Relaxed structures from a DFT study of OSiO adsorbed on Al/Ir-terminated IrAl(110)

They can include metastable forms and reference structures, such as a clean host or a free molecule. Learned potentials proposed many of the starting structures, and made any amorphous part.

A slab (Al32Ir32O2Si), relaxed in rev-vdW-DF2 with the first 32 atoms held:
67
Lattice="10.4141 0 0 -3.4714 9.8185 0 0 0 22.5" pbc="T T F"
Ir 0.868 1.227 6
Al 3.471 1.227 6
Ir 6.075 1.227 6
Al 8.678 1.227 6
Al 0 3.682 6
Ir 2.603 3.682 6
Al 5.207 3.682 6
Ir 7.81 3.682 6
Ir -0.868 6.136 6
Al 1.736 6.136 6
Ir 4.339 6.136 6
Al 6.943 6.136 6
Al -1.736 8.591 6
Ir 0.868 8.591 6
Al 3.471 8.591 6
Ir 6.075 8.591 6
Al 0 0 8.126
Ir 2.603 0 8.126
Al 5.207 0 8.126
Ir 7.81 0 8.126
Ir -0.868 2.455 8.126
Al 1.736 2.455 8.126
Ir 4.339 2.455 8.126
Al 6.943 2.455 8.126
Al -1.736 4.909 8.126
Ir 0.868 4.909 8.126
Al 3.471 4.909 8.126
Ir 6.075 4.909 8.126
Ir -2.603 7.364 8.126
Al 0 7.364 8.126
Ir 2.603 7.364 8.126
Al 5.207 7.364 8.126
Ir 0.877 1.232 10.201
Ir 6.08 1.224 10.193
Al 8.694 1.252 10.223
Ir 2.602 3.672 10.201
Ir 7.81 3.693 10.201
Ir -0.879 6.134 10.201
Al 1.718 6.113 10.223
Ir 4.332 6.141 10.193
Ir 0.873 8.587 10.192
Ir 6.068 8.597 10.193
Al 3.489 1.215 10.301
Al -0.001 3.683 10.273
Al 5.206 3.683 10.262
Al 6.923 6.15 10.301
Al -1.737 8.592 10.262
Al 3.471 8.592 10.296
Ir 7.816 0.012 12.275
Ir 9.528 2.432 12.26
Ir 4.348 2.471 12.29
Ir 0.883 4.934 12.26
Ir 6.062 4.895 12.29
Ir -2.595 7.38 12.29
Ir 2.594 7.355 12.274
Ir -0.881 9.804 12.289
Al 6.917 2.418 12.518
Al 1.728 2.46 12.478
Al -1.732 4.906 12.479
Al 3.494 4.949 12.518
Al 0.027 7.401 12.518
Al 6.913 9.784 12.518
Al 4.962 0.173 13.208
Al 5.449 7.193 13.21
Si 3.469 8.592 14.117
O 4.68 7.736 14.776
O 2.258 9.449 14.775

A slab (Al32Ir32O2Si), relaxed in rev-vdW-DF2 with the first 32 atoms held:
67
Lattice="10.4141 0 0 -3.4714 9.8185 0 0 0 22.5" pbc="T T F"
Ir 0.868 1.227 6
Al 3.471 1.227 6
Ir 6.075 1.227 6
Al 8.678 1.227 6
Al 0 3.682 6
Ir 2.603 3.682 6
Al 5.207 3.682 6
Ir 7.81 3.682 6
Ir -0.868 6.136 6
Al 1.736 6.136 6
Ir 4.339 6.136 6
Al 6.943 6.136 6
Al -1.736 8.591 6
Ir 0.868 8.591 6
Al 3.471 8.591 6
Ir 6.075 8.591 6
Al 0 0 8.126
Ir 2.603 0 8.126
Al 5.207 0 8.126
Ir 7.81 0 8.126
Ir -0.868 2.455 8.126
Al 1.736 2.455 8.126
Ir 4.339 2.455 8.126
Al 6.943 2.455 8.126
Al -1.736 4.909 8.126
Ir 0.868 4.909 8.126
Al 3.471 4.909 8.126
Ir 6.075 4.909 8.126
Ir -2.603 7.364 8.126
Al 0 7.364 8.126
Ir 2.603 7.364 8.126
Al 5.207 7.364 8.126
Ir 0.862 1.232 10.189
Ir 6.075 1.225 10.211
Ir 2.606 3.679 10.19
Ir 7.789 3.697 10.241
Ir -0.865 6.138 10.21
Al 1.749 6.142 10.246
Ir 4.366 6.118 10.187
Ir 0.867 8.592 10.192
Al 3.471 8.577 10.246
Ir 6.078 8.59 10.19
Al 3.463 1.218 10.255
Al 8.66 1.237 10.273
Al -0.015 3.695 10.273
Al 5.215 3.663 10.29
Al 6.963 6.135 10.29
Al -1.73 8.601 10.255
Ir 9.539 2.459 12.25
Ir 2.591 0.009 12.272
Ir 4.295 2.406 12.253
Ir 0.915 4.938 12.254
Ir 6.023 4.947 12.34
Ir -2.574 7.421 12.253
Ir 2.615 7.356 12.254
Ir 4.327 9.764 12.255
Al 10.403 0.023 12.505
Al 1.709 2.458 12.505
Al 3.485 4.911 12.508
Al 0.038 7.406 12.521
Al 5.209 7.351 12.508
Al 1.709 9.768 12.523
Al 6.869 2.234 12.816
Al -1.552 5.049 12.812
Si 6.947 4.293 14.341
O 6.82 2.703 14.592
O 8.406 4.939 14.589
